Relaxed structures from a DFT study of gaseous ZnEt2(py); name: diethyl(pyridine)zinc

They can include metastable forms and fragments. An ion may have rearranged or come apart. Learned potentials proposed many of the starting structures.

The neutral form of ZnEt2(py) (9 C, 15 H, 1 N and 1 Zn atoms, singlet), relaxed in ωB97X-D3(BJ):
26
pbc="F F F"
Zn -0.983 1.223 0.055
C -2.204 -0.008 2.456
C -1.442 1.243 1.984
H -2.427 0.003 3.539
H -3.171 -0.114 1.934
H -1.642 -0.938 2.257
H -2.044 2.141 2.211
H -0.521 1.364 2.589
C 0.373 2.282 -2.356
C -0.989 1.779 -1.85
H 0.362 2.562 -3.426
H 1.169 1.526 -2.234
H 0.709 3.174 -1.799
H -1.332 0.94 -2.485
H -1.746 2.569 -2
C 1.051 -0.995 1.085
C 1.932 -2.075 1.086
C 2.193 -2.722 -0.121
C 1.561 -2.268 -1.279
C 0.698 -1.178 -1.181
N 0.452 -0.558 -0.025
H 0.808 -0.455 2.004
H 2.401 -2.398 2.018
H 2.879 -3.573 -0.159
H 1.733 -2.746 -2.246
H 0.18 -0.778 -2.057

The cation of ZnEt2(py) (9 C, 15 H, 1 N and 1 Zn atoms, charge +1, doublet), relaxed in ωB97X-D3(BJ):
26
pbc="F F F"
Zn 0.825 -0.347 -0.038
C 1.666 -3.046 -0.891
C 2.12 -1.586 -0.842
H 1.483 -3.458 0.114
H 0.744 -3.177 -1.48
H 2.438 -3.68 -1.357
H 2.322 -1.197 -1.855
H 3.054 -1.477 -0.266
C -1.191 -2.011 1.374
C 0.083 -1.373 1.832
H -1.642 -2.562 2.225
H -1.022 -2.754 0.58
H -1.947 -1.284 1.037
H 0.941 -2.026 2.029
H 0.026 -0.494 2.491
C 0.107 2.125 -1.311
C -0.515 3.343 -1.546
C -1.45 3.807 -0.621
C -1.729 3.035 0.508
C -1.063 1.828 0.672
N -0.163 1.382 -0.221
H 0.844 1.721 -2.01
H -0.267 3.915 -2.443
H -1.958 4.763 -0.777
H -2.455 3.36 1.256
H -1.251 1.193 1.54

The anion of ZnEt2(py) (9 C, 15 H, 1 N and 1 Zn atoms, charge -1, doublet), relaxed in ωB97X-D3(BJ):
26
pbc="F F F"
Zn -0.544 0.195 -0.22
C -2.771 -0.744 -2.041
C -1.412 -1.156 -1.455
H -3.223 -1.502 -2.714
H -3.511 -0.544 -1.245
H -2.694 0.192 -2.624
H -1.523 -2.116 -0.911
H -0.709 -1.382 -2.282
C -2.378 2.597 -0.063
C -1.042 2.04 0.452
H -2.626 3.609 0.322
H -2.389 2.666 -1.166
H -3.222 1.938 0.208
H -0.226 2.745 0.192
H -1.054 2.024 1.561
C 1.755 -1.677 0.171
C 2.957 -2.143 0.642
C 3.75 -1.35 1.53
C 3.2 -0.075 1.873
C 1.99 0.327 1.364
N 1.222 -0.441 0.503
H 1.144 -2.279 -0.509
H 3.296 -3.135 0.322
H 4.71 -1.695 1.919
H 3.735 0.603 2.548
H 1.565 1.302 1.621

The neutral form of ZnEt(py) (7 C, 10 H, 1 N and 1 Zn atoms, doublet), relaxed in ωB97X-D3(BJ):
19
pbc="F F F"
Zn -0.076 0.772 0.84
C 1.467 3.093 1.77
C 0.21 2.254 2.053
H 1.575 3.92 2.492
H 2.387 2.489 1.831
H 1.443 3.543 0.764
H -0.689 2.894 2.022
H 0.246 1.849 3.079
C -1.109 -0.498 -1.492
C -1.322 -1.53 -2.361
C -0.777 -2.82 -2.115
C -0.01 -2.967 -0.926
C 0.182 -1.914 -0.077
N -0.353 -0.639 -0.318
H -1.525 0.497 -1.675
H -1.923 -1.34 -3.255
H -0.938 -3.652 -2.801
H 0.441 -3.93 -0.669
H 0.77 -2.021 0.838

The cation of ZnEt(py) (7 C, 10 H, 1 N and 1 Zn atoms, charge +1, singlet), relaxed in ωB97X-D3(BJ):
19
pbc="F F F"
Zn -0.079 0.809 0.854
C 1.493 3.085 1.798
C 0.206 2.289 2.057
H 1.583 3.91 2.523
H 2.396 2.463 1.902
H 1.51 3.534 0.793
H -0.684 2.935 1.978
H 0.194 1.873 3.078
C -1.119 -0.521 -1.475
C -1.346 -1.558 -2.367
C -0.777 -2.806 -2.104
C 0.001 -2.973 -0.957
C 0.184 -1.89 -0.111
N -0.367 -0.685 -0.367
H -1.545 0.472 -1.641
H -1.96 -1.385 -3.253
H -0.94 -3.643 -2.789
H 0.463 -3.932 -0.716
H 0.786 -1.976 0.798

The anion of ZnEt(py) (7 C, 10 H, 1 N and 1 Zn atoms, charge -1, singlet), relaxed in ωB97X-D3(BJ):
19
pbc="F F F"
Zn -2.631 1.763 0.318
C -3.22 -0.804 1.895
C -2.061 -0.23 1.071
H -3.043 -1.813 2.328
H -4.143 -0.883 1.289
H -3.475 -0.142 2.745
H -1.82 -0.912 0.227
H -1.146 -0.163 1.698
C 2.873 1.072 -1.882
C 1.594 1.452 -1.473
C 0.857 0.573 -0.68
C 1.439 -0.646 -0.333
C 2.726 -0.927 -0.795
N 3.44 -0.093 -1.557
H 3.477 1.743 -2.505
H 1.176 2.419 -1.766
H -0.15 0.826 -0.334
H 0.895 -1.361 0.29
H 3.212 -1.876 -0.536
